Relaxed structures: In0.3125Ga0.6875As0.75Sb0.25/In0.125Al0.625Ga0.25As0.625Sb0.375 on InP(001)

Each layer is strained to the substrate's lattice, and an alloy is one quasirandom cell.

Bulk In0.125Al0.625Ga0.25As0.625Sb0.375, strained in its (001) plane (10 Al, 10 As, 4 Ga, 2 In and 6 Sb atoms), relaxed in r2SCAN+rVV10:
32
Lattice="8.3226 0 0 0 8.3226 0 0 0 11.7953" pbc="T T T"
Ga 4.043 4.15 0.719
Ga 4.128 0.007 0.816
Al 0.137 4.256 0.759
In 0.005 8.251 0.867
As 2.084 4.183 2.245
Sb 6.241 4.188 2.207
As 2.168 8.312 2.32
As 6.138 8.289 2.291
Al 2.012 2.091 3.584
Al 6.329 1.976 3.679
Al 2.102 6.244 3.676
Al 6.212 6.337 3.774
As 0.053 2.039 5.081
Sb 4.13 2.066 5.121
As 0.03 6.274 5.095
As 4.125 6.287 5.108
Al 0.029 4.148 6.436
Al 0.127 0 6.546
Al 4.142 4.292 6.505
Ga 4.048 8.234 6.621
Sb 6.243 0.034 8.04
Sb 6.241 4.113 8.016
Sb 2.088 4.191 8.098
As 2.078 8.275 8.099
Al 2.191 1.963 9.529
Ga 6.105 2.082 9.641
Al 2.098 6.339 9.647
In 6.24 6.223 9.771
Sb 0.015 2.132 11.012
As 4.108 2.044 11.114
As 0.149 6.191 11.108
As 4.035 6.275 11.198

A superlattice of the two layers (15 Al, 34 As, 21 Ga, 12 In and 14 Sb atoms), relaxed in r2SCAN:
96
Lattice="8.3226 0 0 0 8.3226 0 0 0 35.4497" pbc="T T T"
Ga 0.051 4.189 0.554
In 8.308 8.289 0.636
Ga 4.089 4.244 0.68
Ga 4.151 8.242 0.655
As 2.05 4.156 2.034
As 6.115 8.226 2.121
As 2.179 8.319 2.058
Sb 6.252 4.247 2.154
In 2.168 6.251 3.607
In 6.197 1.958 3.733
In 2.118 2.055 3.651
Ga 6.124 6.362 3.691
As 0.018 1.892 5.22
Sb 8.242 6.384 5.181
As 4.138 2.053 5.335
As 4.219 6.292 5.252
In 8.305 4.057 6.621
Ga 4.177 4.189 6.578
Ga 4.159 0.001 6.762
Ga 0.003 0.058 6.846
As 2.094 0.014 8.193
As 6.229 0.025 8.209
Sb 2.184 4.17 8.24
Sb 6.135 4.155 8.263
Ga 2.122 1.976 9.689
Ga 6.199 1.987 9.703
Ga 2.105 6.367 9.667
Ga 6.213 6.351 9.679
As 8.32 2.111 11.016
As 0.007 6.226 10.994
As 4.163 2.002 11.101
As 4.15 6.326 11.086
Ga 4.095 4.156 12.34
Ga 0.062 4.181 12.385
Ga 4.177 0.009 12.558
In 8.279 8.313 12.587
As 2.112 4.142 13.772
As 2.188 0.035 13.947
Sb 6.2 4.23 13.889
As 6.107 8.271 14.087
In 2.225 6.211 15.381
In 2.136 2.125 15.49
Ga 6.072 6.286 15.509
In 6.201 2.066 15.629
Sb 8.258 6.166 16.902
As 0.051 2.154 17.072
As 4.202 6.243 17.115
As 4.124 2.085 17.216
Al 0.089 4.113 18.501
Ga 4.112 4.18 18.535
In 0.02 0.02 18.565
Ga 4.156 8.309 18.563
As 2.075 4.196 19.957
Sb 6.27 4.162 20.039
As 2.173 8.292 20.037
As 6.171 8.308 20.039
Al 2.034 2.089 21.298
Al 2.084 6.238 21.409
Al 6.329 1.953 21.478
Al 6.251 6.354 21.524
As 0.083 2.033 22.822
As 4.13 6.284 22.822
Sb 4.117 2.06 22.881
As 0.045 6.276 22.859
Al 0.041 4.141 24.18
Al 4.143 4.301 24.242
Al 0.142 0.004 24.291
Ga 4.045 8.217 24.356
Sb 6.247 0.031 25.767
Sb 6.245 4.112 25.751
Sb 2.095 4.192 25.844
As 2.083 8.269 25.837
Al 2.192 1.953 27.26
Ga 6.105 2.076 27.371
Al 2.097 6.345 27.386
In 6.251 6.225 27.51
Sb 0.018 2.123 28.746
As 4.105 2.03 28.835
As 0.158 6.205 28.854
As 4.034 6.285 28.924
Ga 4.027 4.143 30.204
Al 0.156 4.254 30.275
Ga 4.125 0.009 30.359
In 8.321 8.257 30.426
Sb 6.225 4.192 31.651
As 2.103 4.17 31.763
As 2.17 8.319 31.879
As 6.126 8.284 31.855
Al 2.018 2.104 33.148
Al 6.321 2.034 33.161
Al 2.125 6.224 33.197
Al 6.176 6.273 33.28
As 0.015 6.169 34.517
As 0.008 2.147 34.574
Sb 4.17 2.095 34.657
As 4.123 6.231 34.675
